Relaxed structures from a DFT study of HfCp2Cl2 adsorbed on amorphous Si2N2O with 1.7 NH2, 3.4 OH and 3.4 NH per nm²

They can include metastable forms and reference structures, such as a clean host or a free molecule. Learned potentials proposed many of the starting structures, and made any amorphous part.

A slab (C10Cl2H34HfN38O18Si35), relaxed in r2SCAN+rVV10 with the first 43 atoms held:
138
Lattice="10.922 0 0 0.0679 10.7905 0 0 0 33" pbc="T T F"
H 0.708 9.594 5
H 10.115 7.177 5.79
N 0.896 10.101 5.853
H 7.609 5.787 5.981
H 4.85 7.588 6.139
H 3.106 3.447 6.18
H 0.412 4.178 6.151
H 6.426 8.573 6.28
H 3.903 5.499 6.486
H 7.761 3.693 6.649
O 9.733 1.228 6.785
H 4.053 0.94 6.923
N 7.094 8.241 6.956
Si 10.594 10.637 6.956
N 2.712 3.195 7.079
Si 4.576 6.609 7.206
Si 7.427 6.565 7.23
Si 10.137 7.73 7.165
N 9.49 9.339 7.226
N 7.232 0.273 7.261
Si 1.631 9.395 7.302
H 3.095 9.39 7.338
N 7.762 3.068 7.436
Si 1.142 3.917 7.402
H 6.286 0.528 7.525
Si 8.35 1.5 7.583
N 0.922 7.84 7.628
Si 3.59 1.934 7.909
Si 7.85 9.495 7.861
N 6.018 6.035 8.082
N 8.939 6.819 8.06
N 0.775 10.541 8.269
N 3.588 7.161 8.469
O 0.424 2.97 8.571
N 1.164 5.246 8.554
Si 1.85 6.815 8.665
O 4.874 2.335 8.835
O 2.588 1.441 9.069
Si 8.107 3.356 9.133
N 8.503 1.684 9.304
N 9.365 4.446 9.44
Si 9.002 6.091 9.548
Si 0.161 4.258 9.594
Si 1.456 0.442 9.608
N 7.651 9.659 9.617
Si 6.16 5.466 9.727
N 6.686 3.829 9.954
Si 3.833 7.184 10.188
Si 7.764 0.539 10.259
Si 5.566 2.567 10.29
O 10.332 6.611 10.294
N 2.102 7.259 10.347
O 2.443 10.037 10.275
N 7.522 6.307 10.382
O 4.797 5.899 10.499
N 0.426 1.045 10.881
N 6.265 1.112 10.974
O 4.388 8.386 11.137
Si 1.798 8.781 11.07
N 0.127 9.109 11.079
O 4.596 3.371 11.294
N 0.419 4.024 11.32
Si 7.953 9.215 11.333
N 8.796 10.732 11.542
Si 10.414 7.642 11.557
Si 10.464 10.619 11.683
Si 0.828 2.42 11.863
Si 7.991 6.405 12.024
N 8.812 7.911 11.98
N 2.448 2.233 12.317
N 6.634 9.349 12.441
Si 5.923 0.2 12.472
Si 3.673 3.383 12.593
Si 10.745 5.072 12.708
N 0.358 6.741 12.702
N 2.305 8.68 12.72
Si 3.979 8.991 12.654
N 8.979 5.152 12.761
N 4.307 10.697 12.773
O 3.166 4.831 13.094
O 10.886 2.159 13.251
N 6.845 6.437 13.267
O 10.738 10.484 13.308
Si 3.24 1.148 13.425
O 6.598 1.049 13.706
Si 6.434 8.084 13.698
Si 1.368 7.671 13.779
N 4.362 2.444 13.879
N 4.764 8.202 13.936
O 6.761 3.775 14.021
Si 7.727 5.085 14.005
Si 0.324 0.901 14.234
N 0.601 4.575 14.158
Si 5.998 2.384 14.43
H 4.219 7.448 14.353
N 2.005 0.741 14.537
H 0.33 3.686 14.548
Si 2.243 5.017 14.461
H 10.805 9.125 14.497
N 2.342 6.682 14.792
O 0.487 8.479 14.891
O 7.302 8.438 15.045
H 2.236 0.172 15.345
H 3.352 3.372 15.407
H 7.842 7.694 15.355
N 8.369 5.447 15.539
H 9.374 5.543 15.611
H 9.535 0.923 15.664
O 10.495 0.988 15.662
O 2.83 4.14 15.697
H 2.133 6.877 15.773
H 3.067 9.017 15.863
N 6.227 2.186 16.105
H 5.305 6.64 16.154
H 7.983 5.048 16.382
H 5.657 9.387 16.367
H 5.915 1.324 16.532
H 6.032 2.961 16.723
C 3.47 9.5 16.739
C 4.843 9.686 17.011
C 5.402 6.528 17.223
H 3.875 4.986 17.688
H 7.014 7.985 17.737
C 2.724 10.024 17.831
H 1.649 10.004 17.923
C 4.66 5.639 18.037
C 6.301 7.244 18.062
Cl 1.861 6.993 18.19
C 4.948 10.277 18.297
Hf 4.003 8 18.65
C 3.635 10.511 18.782
H 5.866 10.518 18.815
C 5.065 5.831 19.373
C 6.086 6.817 19.388
H 3.316 0.14 19.742
H 4.646 5.347 20.242
H 6.584 7.196 20.266
Cl 3.756 8.319 21.003

A slab (C10Cl2H34HfN38O18Si35), relaxed in r2SCAN+rVV10 with the first 43 atoms held:
138
Lattice="10.922 0 0 0.0679 10.7905 0 0 0 33" pbc="T T F"
H 0.708 9.594 5
H 10.115 7.177 5.79
N 0.896 10.101 5.853
H 7.609 5.787 5.981
H 4.85 7.588 6.139
H 3.106 3.447 6.18
H 0.412 4.178 6.151
H 6.426 8.573 6.28
H 3.903 5.499 6.486
H 7.761 3.693 6.649
O 9.733 1.228 6.785
H 4.053 0.94 6.923
N 7.094 8.241 6.956
Si 10.594 10.637 6.956
N 2.712 3.195 7.079
Si 4.576 6.609 7.206
Si 7.427 6.565 7.23
Si 10.137 7.73 7.165
N 9.49 9.339 7.226
N 7.232 0.273 7.261
Si 1.631 9.395 7.302
H 3.095 9.39 7.338
N 7.762 3.068 7.436
Si 1.142 3.917 7.402
H 6.286 0.528 7.525
Si 8.35 1.5 7.583
N 0.922 7.84 7.628
Si 3.59 1.934 7.909
Si 7.85 9.495 7.861
N 6.018 6.035 8.082
N 8.939 6.819 8.06
N 0.775 10.541 8.269
N 3.588 7.161 8.469
O 0.424 2.97 8.571
N 1.164 5.246 8.554
Si 1.85 6.815 8.665
O 4.874 2.335 8.835
O 2.588 1.441 9.069
Si 8.107 3.356 9.133
N 8.503 1.684 9.304
N 9.365 4.446 9.44
Si 9.002 6.091 9.548
Si 0.161 4.258 9.594
Si 1.456 0.441 9.61
N 7.65 9.662 9.611
Si 6.163 5.467 9.729
N 6.687 3.83 9.954
Si 3.833 7.173 10.188
Si 7.764 0.541 10.258
Si 5.565 2.571 10.289
O 10.337 6.61 10.289
N 2.103 7.257 10.347
O 2.449 10.037 10.275
N 7.523 6.313 10.387
O 4.796 5.888 10.497
N 0.421 1.036 10.887
N 6.269 1.119 10.98
O 4.395 8.364 11.146
Si 1.81 8.78 11.072
N 0.139 9.108 11.089
O 4.575 3.37 11.274
N 0.415 4.016 11.323
Si 7.958 9.211 11.316
N 8.794 10.728 11.538
Si 10.426 7.637 11.555
Si 10.46 10.611 11.689
Si 0.817 2.413 11.868
Si 8.007 6.418 12.029
N 8.826 7.918 11.971
N 2.439 2.224 12.302
N 6.63 9.335 12.41
Si 5.924 0.182 12.458
Si 3.659 3.376 12.577
Si 10.744 5.069 12.71
N 8.986 5.155 12.741
N 0.367 6.736 12.704
N 2.32 8.669 12.721
Si 3.995 8.972 12.661
N 4.31 10.68 12.743
O 3.16 4.821 13.091
O 10.899 2.143 13.273
N 6.873 6.443 13.286
O 10.699 10.473 13.324
Si 3.237 1.125 13.386
O 6.584 0.994 13.734
O 6.705 3.716 13.696
Si 6.46 8.088 13.691
Si 1.383 7.663 13.776
N 4.345 2.421 13.851
Si 7.683 5.001 13.93
N 4.79 8.219 13.965
Si 0.332 0.874 14.242
N 0.603 4.568 14.155
Si 5.99 2.393 14.338
H 4.265 7.467 14.408
N 2.021 0.666 14.492
Si 2.243 5.004 14.462
H 10.825 9.122 14.461
H 0.311 3.694 14.563
N 2.352 6.67 14.789
O 0.506 8.49 14.882
O 7.43 8.422 14.961
H 2.294 10.737 15.176
H 7.476 9.329 15.289
H 3.32 3.344 15.411
N 8.159 4.977 15.555
O 10.587 0.955 15.706
O 2.832 4.132 15.701
H 9.053 5.374 15.805
H 2.203 6.905 15.765
H 9.667 0.714 15.869
N 6.258 2.425 16.018
H 7.98 4.106 16.043
H 9.422 7.588 16.339
H 6.436 1.567 16.521
H 5.73 3.073 16.585
H 5.456 9.078 16.654
H 6.484 6.627 16.912
Cl 7.967 10.623 17.172
C 9.576 7.617 17.407
C 5.597 8.556 17.587
C 6.134 7.257 17.719
H 10.708 9.517 17.659
H 8.568 5.777 18.134
C 10.257 8.646 18.111
C 9.12 6.677 18.356
Hf 7.819 8.744 18.751
C 5.325 9.059 18.879
C 6.165 6.945 19.107
H 4.953 10.044 19.115
H 6.509 6.019 19.543
C 10.197 8.354 19.484
C 9.471 7.146 19.646
C 5.661 8.055 19.817
H 10.583 8.967 20.282
H 9.254 6.658 20.585
Cl 7.902 10.077 20.738
H 5.591 8.143 20.89

A slab (C10Cl2H34HfN38O18Si35), relaxed in r2SCAN+rVV10 with the first 43 atoms held:
138
Lattice="10.922 0 0 0.0679 10.7905 0 0 0 33" pbc="T T F"
H 0.708 9.594 5
H 10.115 7.177 5.79
N 0.896 10.101 5.853
H 7.609 5.787 5.981
H 4.85 7.588 6.139
H 3.106 3.447 6.18
H 0.412 4.178 6.151
H 6.426 8.573 6.28
H 3.903 5.499 6.486
H 7.761 3.693 6.649
O 9.733 1.228 6.785
H 4.053 0.94 6.923
N 7.094 8.241 6.956
Si 10.594 10.637 6.956
N 2.712 3.195 7.079
Si 4.576 6.609 7.206
Si 7.427 6.565 7.23
Si 10.137 7.73 7.165
N 9.49 9.339 7.226
N 7.232 0.273 7.261
Si 1.631 9.395 7.302
H 3.095 9.39 7.338
N 7.762 3.068 7.436
Si 1.142 3.917 7.402
H 6.286 0.528 7.525
Si 8.35 1.5 7.583
N 0.922 7.84 7.628
Si 3.59 1.934 7.909
Si 7.85 9.495 7.861
N 6.018 6.035 8.082
N 8.939 6.819 8.06
N 0.775 10.541 8.269
N 3.588 7.161 8.469
O 0.424 2.97 8.571
N 1.164 5.246 8.554
Si 1.85 6.815 8.665
O 4.874 2.335 8.835
O 2.588 1.441 9.069
Si 8.107 3.356 9.133
N 8.503 1.684 9.304
N 9.365 4.446 9.44
Si 9.002 6.091 9.548
Si 0.161 4.258 9.594
Si 1.456 0.441 9.608
N 7.653 9.66 9.616
Si 6.16 5.465 9.727
N 6.686 3.828 9.954
Si 3.834 7.179 10.187
Si 7.766 0.538 10.258
Si 5.568 2.564 10.288
O 10.334 6.603 10.299
N 2.102 7.256 10.348
O 2.446 10.037 10.273
N 7.522 6.307 10.383
O 4.796 5.894 10.498
N 0.426 1.042 10.881
N 6.267 1.111 10.973
O 4.388 8.383 11.134
Si 1.802 8.78 11.067
N 0.13 9.106 11.07
O 4.594 3.363 11.29
N 0.416 4.02 11.324
Si 7.955 9.216 11.331
N 8.799 10.732 11.54
Si 10.415 7.643 11.556
Si 10.466 10.613 11.679
Si 0.827 2.415 11.865
Si 7.99 6.41 12.026
N 8.815 7.912 11.973
N 2.447 2.22 12.319
N 6.637 9.351 12.436
Si 5.927 0.197 12.471
Si 3.673 3.368 12.589
Si 10.735 5.075 12.708
N 0.354 6.748 12.713
N 2.307 8.684 12.719
Si 3.986 8.981 12.654
N 8.974 5.156 12.761
N 4.312 10.689 12.775
O 3.157 4.812 13.083
O 10.891 2.145 13.26
N 6.847 6.447 13.269
O 10.745 10.463 13.304
Si 3.243 1.137 13.426
O 6.601 1.048 13.704
Si 6.449 8.097 13.705
Si 1.376 7.674 13.779
N 4.361 2.437 13.88
N 4.774 8.195 13.932
O 6.748 3.777 13.987
Si 7.714 5.088 14.003
Si 0.329 0.879 14.231
N 0.588 4.574 14.156
H 4.279 7.407 14.344
Si 6.001 2.387 14.419
Si 2.235 4.999 14.446
N 2.01 0.72 14.537
H 0.328 3.672 14.522
H 10.808 9.099 14.568
N 2.354 6.663 14.758
O 0.531 8.477 14.932
O 7.364 8.496 15.002
H 2.241 0.126 15.325
H 3.374 3.382 15.41
N 8.352 5.416 15.543
H 7.738 7.725 15.453
H 9.357 5.494 15.624
H 9.537 0.888 15.653
O 10.498 0.948 15.662
O 2.789 4.108 15.687
H 2.333 6.916 15.738
H 3.427 9.058 15.744
N 6.24 2.206 16.095
H 7.941 5.033 16.381
H 5.957 1.338 16.528
H 5.92 9.428 16.565
H 6.018 2.982 16.703
C 3.698 9.501 16.69
Cl 5.207 6.51 17.056
C 5.037 9.709 17.122
H 1.073 7.491 17.505
H 2.593 5.263 17.628
H 1.75 9.946 17.662
C 2.829 9.956 17.705
C 2.434 5.976 18.425
C 1.659 7.156 18.351
C 4.986 10.268 18.412
Hf 4.008 7.939 18.596
C 3.623 10.399 18.789
H 5.833 10.497 19.038
C 1.745 7.812 19.611
H 3.192 0 19.728
C 3.022 5.919 19.707
H 1.249 8.731 19.883
H 3.713 5.167 20.055
C 2.58 7.044 20.445
Cl 5.614 7.914 20.374
H 2.873 7.291 21.453

A slab (C10Cl2H34HfN38O18Si35), relaxed in r2SCAN+rVV10 with the first 43 atoms held:
138
Lattice="10.922 0 0 0.0679 10.7905 0 0 0 33" pbc="T T F"
H 0.708 9.594 5
H 10.115 7.177 5.79
N 0.896 10.101 5.853
H 7.609 5.787 5.981
H 4.85 7.588 6.139
H 3.106 3.447 6.18
H 0.412 4.178 6.151
H 6.426 8.573 6.28
H 3.903 5.499 6.486
H 7.761 3.693 6.649
O 9.733 1.228 6.785
H 4.053 0.94 6.923
N 7.094 8.241 6.956
Si 10.594 10.637 6.956
N 2.712 3.195 7.079
Si 4.576 6.609 7.206
Si 7.427 6.565 7.23
Si 10.137 7.73 7.165
N 9.49 9.339 7.226
N 7.232 0.273 7.261
Si 1.631 9.395 7.302
H 3.095 9.39 7.338
N 7.762 3.068 7.436
Si 1.142 3.917 7.402
H 6.286 0.528 7.525
Si 8.35 1.5 7.583
N 0.922 7.84 7.628
Si 3.59 1.934 7.909
Si 7.85 9.495 7.861
N 6.018 6.035 8.082
N 8.939 6.819 8.06
N 0.775 10.541 8.269
N 3.588 7.161 8.469
O 0.424 2.97 8.571
N 1.164 5.246 8.554
Si 1.85 6.815 8.665
O 4.874 2.335 8.835
O 2.588 1.441 9.069
Si 8.107 3.356 9.133
N 8.503 1.684 9.304
N 9.365 4.446 9.44
Si 9.002 6.091 9.548
Si 0.161 4.258 9.594
Si 1.458 0.44 9.609
N 7.65 9.663 9.613
Si 6.163 5.467 9.729
N 6.686 3.829 9.954
Si 3.833 7.176 10.187
Si 7.765 0.542 10.26
Si 5.564 2.569 10.291
O 10.337 6.61 10.287
N 2.103 7.256 10.347
O 2.451 10.036 10.275
N 7.523 6.314 10.384
O 4.797 5.893 10.499
N 0.431 1.039 10.887
N 6.266 1.116 10.982
O 4.388 8.373 11.144
Si 1.807 8.779 11.069
N 0.137 9.109 11.075
O 4.581 3.364 11.286
N 0.42 4.019 11.321
Si 7.958 9.214 11.32
Si 10.425 7.641 11.55
N 8.797 10.731 11.539
Si 10.466 10.613 11.685
Si 0.826 2.417 11.87
Si 8.009 6.419 12.024
N 8.826 7.921 11.969
N 2.445 2.23 12.332
N 6.631 9.337 12.418
Si 5.919 0.181 12.461
Si 3.679 3.371 12.599
Si 10.739 5.07 12.709
N 8.982 5.157 12.742
N 0.361 6.739 12.7
N 2.31 8.668 12.723
Si 3.983 8.975 12.66
N 4.305 10.681 12.769
O 3.188 4.823 13.109
O 10.885 2.141 13.258
N 6.871 6.455 13.276
O 10.721 10.462 13.313
Si 3.236 1.131 13.425
O 6.589 0.983 13.736
O 6.74 3.717 13.709
Si 6.453 8.091 13.697
Si 1.369 7.665 13.776
N 4.369 2.419 13.878
Si 7.676 5.031 13.942
N 4.777 8.198 13.95
N 0.613 4.558 14.143
Si 0.32 0.877 14.233
Si 6.029 2.392 14.348
H 4.26 7.412 14.339
N 2.002 0.695 14.525
Si 2.245 4.997 14.461
H 10.776 9.072 14.544
H 0.305 3.699 14.568
N 2.34 6.668 14.798
O 0.504 8.46 14.912
O 7.382 8.394 15.006
H 2.216 0.037 15.268
H 3.328 3.363 15.47
H 7.303 9.231 15.48
N 8.086 5.112 15.576
H 9.553 0.843 15.71
O 10.506 0.966 15.671
O 2.822 4.151 15.724
H 2.052 6.853 15.755
H 4.936 10.578 15.754
H 8.731 5.822 15.888
N 6.389 2.389 16.004
H 8.173 4.254 16.101
H 3.514 8.395 16.219
H 6.529 1.539 16.532
H 5.509 6.845 16.502
H 6.148 3.171 16.593
C 4.323 10.411 16.629
C 3.577 9.242 16.881
C 5.694 6.988 17.555
H 7.847 7.509 17.582
Cl 7.367 10.355 17.593
C 4.09 0.496 17.733
H 4.551 1.464 17.851
C 6.942 7.311 18.133
C 2.956 9.388 18.151
H 3.715 6.576 18.494
Hf 5.402 9.249 18.55
C 4.753 6.848 18.608
H 2.302 8.674 18.628
C 3.301 10.661 18.658
C 6.772 7.406 19.529
H 2.936 0.271 19.613
C 5.416 7.112 19.825
H 7.526 7.69 20.247
Cl 5.592 10.19 20.737
H 4.967 7.12 20.806
